Relaxed surfaces of Mn7Nb4Zr2 (R-3m)

Miller indices refer to the conventional cell with roughly a = 5.0 Å, c = 27.2 Å. A slab's termination, or an adsorbate's site, needn't be the most stable one. Unless it was free, the lattice is the bulk crystal's, which may come from another functional.

A (0001) slab (28 Mn, 16 Nb and 8 Zr atoms), relaxed in r2SCAN with the first 24 atoms held:
52
Lattice="5.1943 0 0 0 8.8161 0 0 0 32.1624" pbc="T T F"
Mn 0 2.981 12.166
Mn 2.597 7.389 12.166
Zr 2.597 4.39 12.732
Zr 0 8.798 12.732
Mn 2.597 0.09 14.299
Mn 1.303 2.227 14.275
Mn 3.891 2.227 14.275
Mn 0 4.498 14.299
Mn 1.294 6.635 14.275
Mn 3.9 6.635 14.275
Nb 0 0.02 15.514
Nb 2.597 4.428 15.514
Nb 0 2.981 16.649
Nb 2.597 7.389 16.649
Nb 2.597 1.554 16.833
Nb 0 5.962 16.833
Nb 0 0.107 17.968
Nb 2.597 4.515 17.968
Mn 2.597 0.036 19.182
Mn 1.294 2.307 19.206
Mn 3.9 2.307 19.206
Mn 0 4.444 19.182
Mn 1.303 6.715 19.206
Mn 3.891 6.715 19.206
Nb 2.597 4.266 7.717
Nb 0 8.674 7.717
Nb 0 2.895 7.846
Nb 2.597 7.303 7.846
Nb 2.597 1.512 8.61
Nb 0 5.92 8.61
Mn 0 1.451 10.082
Mn 1.313 3.728 10.06
Mn 3.881 3.728 10.06
Mn 2.597 5.859 10.082
Mn 1.284 8.136 10.06
Mn 3.91 8.136 10.06
Zr 2.597 1.568 11.556
Zr 0 5.976 11.556
Zr 0 0.134 20.756
Zr 2.597 4.542 20.756
Mn 2.597 1.578 21.31
Mn 0 5.986 21.31
Zr 0 2.955 21.872
Zr 2.597 7.363 21.872
Mn 1.292 0.758 23.384
Mn 3.902 0.758 23.384
Mn 1.305 5.166 23.384
Mn 3.889 5.166 23.384
Mn 2.597 3.045 23.588
Mn 0 7.454 23.588
Nb 0 2.74 24.597
Nb 2.597 7.148 24.597

A (0001) slab (28 Mn, 16 Nb and 8 Zr atoms), relaxed in r2SCAN:
52
Lattice="5.1943 0 0 0 8.8161 0 0 0 33.297" pbc="T T F"
Mn 0 8.615 7.588
Zr 2.597 1.33 8.175
Zr 0 5.665 8.18
Mn 0 1.519 9.569
Mn 2.597 5.917 9.602
Mn 1.305 3.64 9.671
Mn 3.889 3.64 9.671
Mn 1.3 8.035 9.652
Mn 3.894 8.035 9.652
Nb 2.597 1.424 10.81
Nb 0 5.859 10.826
Nb 0 -0.001 11.964
Nb 2.597 4.422 11.988
Nb 0 2.97 12.167
Nb 2.597 7.375 12.166
Nb 2.597 1.53 13.277
Nb 0 5.942 13.29
Mn 0 1.458 14.512
Mn 1.306 3.731 14.535
Mn 3.888 3.731 14.535
Mn 2.597 5.869 14.523
Mn 1.293 8.143 14.534
Mn 3.901 8.143 14.534
Zr 2.597 1.573 16.087
Zr 0 5.984 16.092
Mn 0 2.979 16.645
Mn 2.597 7.391 16.65
Zr 2.597 4.385 17.204
Zr 0 8.796 17.208
Mn 2.597 0.095 18.783
Mn 1.304 2.226 18.761
Mn 3.89 2.226 18.761
Mn 0 4.5 18.773
Mn 1.291 6.638 18.76
Mn 3.903 6.638 18.76
Nb 0 0.023 20.018
Nb 2.597 4.427 20.006
Nb 0 2.994 21.13
Nb 2.597 7.4 21.129
Nb 2.597 1.554 21.331
Nb 0 5.947 21.307
Nb 0 0.13 22.485
Nb 2.597 4.511 22.47
Mn 1.297 2.335 23.643
Mn 3.897 2.335 23.643
Mn 1.292 6.73 23.624
Mn 3.903 6.73 23.624
Mn 2.597 0.035 23.726
Mn 0 4.453 23.693
Zr 0 0.222 25.121
Zr 2.597 4.704 25.115
Mn 2.597 1.753 25.707

A (01-12) slab (42 Mn, 24 Nb and 12 Zr atoms), relaxed in r2SCAN:
78
Lattice="9.6165 0 0 -0.0944 10.2321 0 0 0 26.2949" pbc="T T F"
Mn 5.015 1.444 7.513
Mn 4.976 3.896 7.521
Mn 4.968 6.56 7.513
Mn 4.929 9.012 7.521
Zr 7.866 2.7 7.626
Zr 7.818 7.816 7.626
Nb 2.551 0.102 7.793
Nb 2.504 5.218 7.793
Mn 9.411 0.137 8.025
Mn 9.364 5.253 8.025
Nb 0.857 2.695 8.583
Nb 0.809 7.811 8.583
Mn 6.86 0.097 8.812
Mn 6.813 5.213 8.812
Nb 3.124 2.657 9.433
Nb 3.077 7.773 9.433
Mn 4.354 0.13 9.691
Mn 4.307 5.246 9.691
Zr 5.843 2.658 10.121
Zr 5.796 7.774 10.121
Mn 8.58 1.447 10.178
Mn 8.594 3.95 10.225
Mn 8.533 6.563 10.178
Mn 8.547 9.066 10.225
Nb 1.486 0.168 10.331
Nb 1.439 5.284 10.331
Zr 6.467 0.226 11.849
Mn 3.7 1.436 11.834
Nb 1.175 2.727 11.781
Mn 3.659 4.059 11.799
Zr 6.42 5.342 11.849
Mn 3.653 6.552 11.834
Nb 1.128 7.843 11.781
Mn 3.612 9.175 11.799
Mn 7.912 2.758 12.326
Mn 7.865 7.874 12.326
Nb 9.124 0.222 12.72
Nb 9.077 5.338 12.72
Mn 5.455 2.756 13.147
Mn 5.408 7.872 13.147
Nb 1.834 0.174 13.574
Nb 1.787 5.29 13.574
Mn 2.998 2.754 13.969
Mn 2.951 7.87 13.969
Zr 4.491 0.169 14.446
Zr 4.443 5.285 14.446
Mn 7.251 1.452 14.496
Nb 0.119 2.784 14.514
Mn 7.21 4.076 14.461
Mn 7.204 6.569 14.496
Nb 0.072 7.9 14.514
Mn 7.163 9.192 14.461
Nb 9.472 0.227 15.963
Nb 9.424 5.343 15.963
Mn 2.316 1.562 16.07
Mn 2.33 4.065 16.117
Mn 2.269 6.678 16.07
Mn 2.283 9.181 16.117
Zr 5.067 2.854 16.174
Zr 5.02 7.97 16.174
Mn 6.604 0.265 16.604
Mn 6.557 5.381 16.604
Nb 7.786 2.855 16.862
Nb 7.739 7.971 16.862
Mn 4.097 0.298 17.483
Mn 4.05 5.414 17.483
Nb 0.437 2.816 17.712
Nb 0.39 7.933 17.712
Mn 1.547 0.258 18.27
Mn 1.499 5.374 18.27
Nb 8.406 0.294 18.502
Nb 8.359 5.41 18.502
Zr 3.045 2.811 18.668
Zr 2.998 7.927 18.668
Mn 5.934 1.616 18.774
Mn 5.895 4.067 18.782
Mn 5.887 6.732 18.774
Mn 5.848 9.183 18.782

A (10-11) slab (28 Mn, 16 Nb and 8 Zr atoms), relaxed in r2SCAN:
52
Lattice="5.1943 0 0 -2.5972 9.2592 0 0 0 31.9572" pbc="T T F"
Mn 2.597 2.743 7.528
Zr 0 1.179 7.909
Nb 0 4.169 7.949
Nb 2.597 5.127 8.98
Mn -1.315 7.67 8.955
Mn 1.315 7.67 8.955
Mn 2.597 0.703 9.339
Mn 1.29 2.856 9.854
Mn 3.904 2.856 9.854
Nb 0 5.504 10.289
Zr 0 0.331 10.815
Mn 0 8.118 11.224
Nb 2.597 6.857 11.432
Nb 2.597 4.42 11.916
Mn 0 3.195 11.984
Zr 2.597 1.68 12.319
Nb 0 5.794 13.124
Mn -1.296 8.435 13.365
Mn 1.296 8.435 13.365
Mn 0 1.358 13.785
Mn 1.302 3.555 14.237
Mn 3.893 3.555 14.237
Nb 2.597 6.21 14.511
Zr 2.597 1.025 15.277
Mn 2.597 8.756 15.616
Nb 0 7.538 15.734
Nb 0 5.119 16.223
Mn 2.597 3.901 16.341
Zr 0 2.372 16.68
Nb 2.597 6.446 17.447
Mn -1.302 9.102 17.72
Mn 1.302 9.102 17.72
Mn 2.597 2.04 18.172
Mn 1.296 4.221 18.593
Mn 3.898 4.221 18.593
Nb 0 6.862 18.834
Zr 0 1.718 19.639
Mn 2.597 0.202 19.973
Nb 2.597 8.236 20.042
Nb 2.597 5.8 20.526
Mn 0 4.539 20.734
Zr 2.597 3.066 21.143
Nb 0 7.152 21.668
Mn 1.307 0.541 22.103
Mn 3.887 0.541 22.103
Mn 0 2.694 22.618
Mn -1.315 4.986 23.003
Mn 1.315 4.986 23.003
Nb 2.597 7.53 22.977
Zr 2.597 2.219 24.048
Nb 0 8.488 24.007
Mn 0 0.654 24.429

A (10-17) slab (28 Mn, 16 Nb and 8 Zr atoms), relaxed in r2SCAN:
52
Lattice="5.1943 0 0 -2.5972 13.734 0 0 0 26.5293" pbc="T T F"
Zr 2.597 1.959 7.612
Mn 1.296 4.676 7.793
Mn 3.898 4.676 7.793
Mn 0 12.709 8.421
Nb 0 7.554 8.475
Nb 2.597 9.189 8.685
Mn 0 2.679 8.848
Mn 2.597 6.483 9.05
Nb 2.597 11.993 9.44
Nb 0 10.218 9.505
Mn 1.306 0.667 9.858
Mn 3.889 0.667 9.858
Zr 2.597 3.368 10.127
Zr 0 5.385 10.366
Mn -1.299 8.003 10.763
Mn 1.299 8.003 10.763
Mn 0 2.391 11.385
Nb 2.597 10.504 11.407
Nb 0 12.229 11.425
Mn 2.597 5.993 11.713
Nb 2.597 13.487 12.214
Nb 2.597 1.512 12.271
Mn 0 9.552 12.263
Mn 1.295 3.993 12.761
Mn 3.899 3.993 12.761
Zr 0 6.657 13.124
Zr 2.597 8.616 13.404
Mn -1.302 11.281 13.767
Mn 1.302 11.281 13.767
Nb 2.597 0.028 14.258
Nb 0 1.786 14.314
Mn 2.597 5.722 14.265
Mn 0 9.28 14.815
Nb 2.597 3.045 15.103
Nb 0 4.769 15.121
Mn 2.597 12.883 15.143
Mn -1.298 7.27 15.765
Mn 1.298 7.27 15.765
Zr 2.597 9.889 16.162
Zr 0 11.906 16.401
Mn 1.306 0.873 16.671
Mn 3.889 0.873 16.671
Nb 2.597 5.055 17.023
Nb 0 3.281 17.088
Mn 0 8.791 17.478
Mn 2.597 12.595 17.68
Nb 0 6.084 17.843
Mn 2.597 2.565 18.107
Nb 2.597 7.72 18.053
Mn -1.301 10.597 18.735
Mn 1.301 10.597 18.735
Zr 0 13.315 18.917

A (01-15) slab (28 Mn, 16 Nb and 8 Zr atoms), relaxed in r2SCAN:
52
Lattice="5.1943 0 0 -2.5972 11.7597 0 0 0 29.1106" pbc="T T F"
Mn -1.33 9.641 7.538
Mn 1.33 9.641 7.538
Zr 0 0.532 8.626
Nb 2.597 7.225 8.568
Nb 0 5.471 9.112
Mn 0 8.222 9.271
Mn 2.597 1.99 9.378
Mn 0 10.988 9.351
Zr 2.597 9.667 10.139
Nb 2.597 4.877 10.157
Nb 0 2.802 10.289
Mn -1.301 7.117 11.031
Mn 1.301 7.117 11.031
Mn 1.29 0.5 11.217
Mn 3.904 0.5 11.217
Nb 0 4.74 11.908
Zr 0 9.624 12.064
Nb 2.597 2.804 12.19
Mn 2.597 5.676 12.768
Mn 2.597 8.331 12.85
Mn 2.597 10.939 12.943
Nb 0 2.04 13.465
Zr 0 6.982 13.621
Nb 2.597 0.092 13.777
Mn 1.308 4.333 14.394
Mn 3.886 4.333 14.394
Mn -1.289 9.515 14.717
Mn 1.289 9.515 14.717
Nb 2.597 1.997 15.335
Zr 2.597 6.867 15.49
Nb 0 0.049 15.646
Mn 0 2.91 16.168
Mn 0 5.518 16.261
Mn 0 8.173 16.343
Nb 0 11.045 16.92
Zr 2.597 4.224 17.047
Nb 2.597 9.108 17.203
Mn 1.29 1.589 17.894
Mn 3.904 1.589 17.894
Mn -1.296 6.731 18.08
Mn 1.296 6.731 18.08
Nb 2.597 11.049 18.82
Zr 0 4.181 18.972
Nb 0 8.972 18.955
Mn 2.597 0.099 19.732
Mn 2.597 2.86 19.76
Mn 2.597 5.625 19.84
Nb 2.597 8.379 19.997
Zr 0 1.556 20.486
Nb 0 6.621 20.545
Mn 1.267 4.204 21.573
Mn 3.927 4.204 21.573

A (10-14) slab (42 Mn, 24 Nb and 12 Zr atoms), relaxed in r2SCAN:
78
Lattice="10.2325 0 0 5.0476 10.9342 0 0 0 26.2333" pbc="T T F"
Mn 2.543 2.395 7.537
Mn 1.178 0.013 8.016
Mn 11.33 10.909 8.03
Mn 3.802 0.029 8.062
Mn 13.968 10.872 8.073
Nb 7.466 7.761 8.341
Nb 12.578 7.694 8.361
Mn 4.984 5.869 8.685
Mn 10.133 5.959 8.669
Zr 10.17 2.722 9.012
Zr 5.147 2.79 8.964
Nb 4.921 8.611 9.046
Nb 10.002 8.648 9.048
Zr 2.389 4.623 9.57
Zr 7.511 4.683 9.58
Mn 7.581 1.518 9.816
Mn 2.445 1.506 9.851
Nb 7.497 9.648 10.193
Nb 12.601 9.633 10.185
Nb 4.998 0.497 10.579
Nb 10.128 0.486 10.586
Mn 3.642 7.038 10.771
Mn 6.272 7.082 10.765
Mn 8.76 7.064 10.772
Mn 11.384 7.095 10.757
Mn 10.067 4.9 11.138
Mn 4.959 4.906 11.174
Mn 3.643 2.725 11.665
Mn 8.756 2.699 11.679
Mn 6.259 2.765 11.677
Mn 11.369 2.754 11.681
Nb 4.889 9.361 12.012
Nb 10.007 9.369 12.017
Nb 2.392 0.169 12.586
Nb 7.498 0.171 12.578
Mn 7.446 8.265 12.674
Mn 12.565 8.263 12.673
Zr 7.542 5.272 12.778
Zr 12.659 5.271 12.782
Zr 4.854 6.982 13.457
Zr 9.969 6.983 13.452
Nb 4.956 1.152 13.649
Mn 4.949 3.989 13.561
Mn 10.063 3.991 13.562
Nb 10.082 1.149 13.657
Nb 2.389 2.885 14.218
Nb 7.507 2.893 14.223
Mn 6.137 9.489 14.558
Mn 8.752 9.529 14.569
Mn 11.259 9.501 14.553
Mn 13.872 9.555 14.555
Mn 7.437 7.348 15.061
Mn 12.56 7.354 15.097
Mn 3.636 5.191 15.462
Mn 6.124 5.172 15.471
Mn 8.755 5.216 15.463
Mn 11.245 5.159 15.478
Nb 7.453 0.833 15.648
Nb 2.349 0.823 15.656
Nb 4.899 2.607 16.043
Nb 10.028 2.621 16.048
Mn 9.95 10.749 16.383
Mn 15.047 10.736 16.419
Zr 4.885 7.571 16.654
Zr 10.007 7.632 16.665
Nb 2.394 3.605 17.186
Nb 7.477 3.643 17.189
Zr 12.459 9.532 17.223
Zr 7.25 9.465 17.271
Mn 7.413 6.385 17.55
Mn 12.496 6.293 17.566
Nb 4.929 4.493 17.894
Nb 10.05 4.56 17.874
Mn 1.065 1.343 18.206
Mn 3.546 1.292 18.173
Mn 6.171 1.307 18.219
Mn 8.66 1.383 18.161
Mn 9.855 9.858 18.696

A (11-23) slab (42 Mn, 24 Nb and 12 Zr atoms, net moment 1.9 μB), relaxed in r2SCAN with the first 28 atoms held:
78
Lattice="8.8161 0 0 -1.4273 9.51 0 0 0 29.5626" pbc="T T F"
Zr 4.39 7.217 12.069
Mn 0.09 8.724 12.497
Mn 3.735 4.291 12.583
Mn 8.143 4.288 12.592
Nb 5.855 0.383 12.829
Nb 0 1.475 13.138
Nb 2.981 1.652 13.189
Nb 5.942 2.743 13.499
Mn 2.227 8.348 13.735
Mn 6.635 8.346 13.744
Mn 1.463 3.912 13.83
Zr 5.98 5.42 14.258
Mn 2.981 5.964 14.413
Zr -0.018 6.507 14.567
Mn 4.498 8.015 14.995
Mn 3.735 3.579 15.091
Mn 8.143 3.582 15.082
Nb 0.02 9.184 15.327
Nb 4.408 0.765 15.637
Nb 7.389 0.943 15.687
Nb 1.534 2.034 15.997
Mn 2.227 7.636 16.242
Mn 6.635 7.639 16.234
Mn 5.871 3.203 16.329
Zr 1.572 4.711 16.757
Mn 7.389 5.254 16.911
Zr 4.39 5.798 17.066
Mn 0.09 7.306 17.494
Mn 1.514 0.769 7.413
Mn -0.825 5.69 7.439
Mn 3.826 5.617 7.47
Nb 5.782 1.74 8.122
Nb -0.008 2.869 8.352
Nb 2.972 3.075 8.387
Mn 3.625 0.324 8.745
Mn 8.112 0.271 8.726
Nb 5.94 4.047 8.68
Mn 1.447 5.301 8.821
Zr 5.937 6.863 9.23
Mn 2.966 7.397 9.361
Zr -0.029 7.902 9.452
Mn -0.682 5.011 10.048
Mn 4.503 9.42 9.998
Mn 3.708 5.02 10.089
Nb 1.452 1.053 10.368
Nb 4.397 2.199 10.712
Nb 7.396 2.326 10.73
Nb 1.535 3.446 11.055
Mn 2.221 9.038 11.228
Mn 6.645 9.013 11.217
Mn 5.867 4.645 11.36
Zr 1.545 6.156 11.756
Mn 7.384 6.674 11.89
Mn 3.738 2.897 17.611
Mn 8.14 2.891 17.603
Nb 4.421 8.488 17.797
Nb -0.007 0.096 18.094
Nb 2.994 0.254 18.146
Nb 5.935 1.353 18.483
Mn 2.255 6.932 18.739
Mn 1.462 2.52 18.819
Mn 6.624 6.947 18.771
Zr 5.946 4.021 19.298
Mn 2.957 4.548 19.412
Zr 0.021 5.071 19.56
Mn 8.138 2.16 20.11
Mn 4.494 6.556 20.057
Nb 0.039 7.903 20.132
Mn 3.714 2.18 20.177
Nb 3.004 8.847 20.448
Nb 5.958 9.091 20.485
Nb 1.559 0.644 20.786
Mn 2.113 6.18 21.334
Mn 6.751 6.259 21.331
Mn 5.816 1.71 21.38
Zr 1.575 3.354 21.684
Mn 7.375 3.756 21.936
Zr 4.411 4.425 21.999
